Relaxed crystal structures

ScGa4N5 (Cmc21), relaxed in r2SCAN:
{"group": "Cmc2_1", "cell": {"a": 16.366, "b": 5.624, "c": 5.198}, "sites": [["Sc", "4a", 0, 0.3232, 0], ["Ga", "8b", 0.2028, 0.332, 0.0084], ["Ga", "8b", 0.3956, 0.3345, 0.0094], ["N", "4a", 0, 0.3156, 0.4081], ["N", "8b", 0.2002, 0.3384, 0.3856], ["N", "8b", 0.392, 0.3403, 0.3842]]}

ScGa4N5 (R3m), relaxed in r2SCAN:
{"group": "R3m", "cell": {"a": 3.202, "c": 39.215}, "sites": [["Sc", "3a", 0, 0, 0.361], ["Ga", "3a", 0, 0, 0.0916], ["Ga", "3a", 0, 0, 0.8244], ["Ga", "3a", 0, 0, 0.224], ["Ga", "3a", 0, 0, 0.9569], ["N", "3a", 0, 0, 0.0057], ["N", "3a", 0, 0, 0.739], ["N", "3a", 0, 0, 0.1408], ["N", "3a", 0, 0, 0.8737], ["N", "3a", 0, 0, 0.2732]]}

ScAl4N5 (R3m), relaxed in r2SCAN:
{"group": "R3m", "cell": {"a": 3.13, "c": 76.116}, "sites": [["Sc", "3a", 0, 0, 0.6785], ["Sc", "3a", 0, 0, 0.0472], ["Al", "3a", 0, 0, 0.4131], ["Al", "3a", 0, 0, 0.7791], ["Al", "3a", 0, 0, 0.4785], ["Al", "3a", 0, 0, 0.8446], ["Al", "3a", 0, 0, 0.5441], ["Al", "3a", 0, 0, 0.9102], ["Al", "3a", 0, 0, 0.6096], ["Al", "3a", 0, 0, 0.9757], ["N", "3a", 0, 0, 0.0001], ["N", "3a", 0, 0, 0.3679], ["N", "3a", 0, 0, 0.7375], ["N", "3a", 0, 0, 0.4377], ["N", "3a", 0, 0, 0.8037], ["N", "3a", 0, 0, 0.5032], ["N", "3a", 0, 0, 0.8693], ["N", "3a", 0, 0, 0.5687], ["N", "3a", 0, 0, 0.9348], ["N", "3a", 0, 0, 0.6342]]}

Mg3ScN3 (R-3), relaxed in r2SCAN:
{"group": "R-3", "cell": {"a": 6.053, "c": 16.085}, "sites": [["Sc", "6c", 0, 0, 0.3214], ["Mg", "18f", 0.2807, -0.0216, 0.1114], ["N", "18f", 0.6394, 0.0167, 0.0843]]}

YScWN4 (Pnma), relaxed in r2SCAN:
{"group": "Pbnm", "cell": {"a": 5.318, "b": 11.38, "c": 6.619}, "sites": [["Sc", "4a", 0, 0, 0], ["Y", "4c", 0.9843, 0.2747, 0.25], ["W", "4c", 0.4251, 0.0872, 0.25], ["N", "4c", 0.7799, 0.0837, 0.25], ["N", "4c", 0.2432, 0.4436, 0.25], ["N", "8d", 0.2635, 0.1568, 0.0327]]}

Sc2WN4 (Pnma), relaxed in HSEsol:
{"group": "Pbnm", "cell": {"a": 5.216, "b": 10.725, "c": 6.37}, "sites": [["Sc", "4a", 0, 0, 0], ["Sc", "4c", 0.9877, 0.2742, 0.25], ["W", "4c", 0.4333, 0.0961, 0.25], ["N", "4c", 0.7916, 0.0918, 0.25], ["N", "4c", 0.2274, 0.443, 0.25], ["N", "8d", 0.265, 0.1664, 0.0256]]}

Sc2MoN4 (Pnma), relaxed in r2SCAN:
{"group": "Pbnm", "cell": {"a": 5.237, "b": 10.796, "c": 6.418}, "sites": [["Sc", "4a", 0, 0, 0], ["Sc", "4c", 0.9883, 0.2744, 0.25], ["Mo", "4c", 0.4321, 0.096, 0.25], ["N", "4c", 0.7892, 0.0919, 0.25], ["N", "4c", 0.2289, 0.4428, 0.25], ["N", "8d", 0.2646, 0.1662, 0.0261]]}
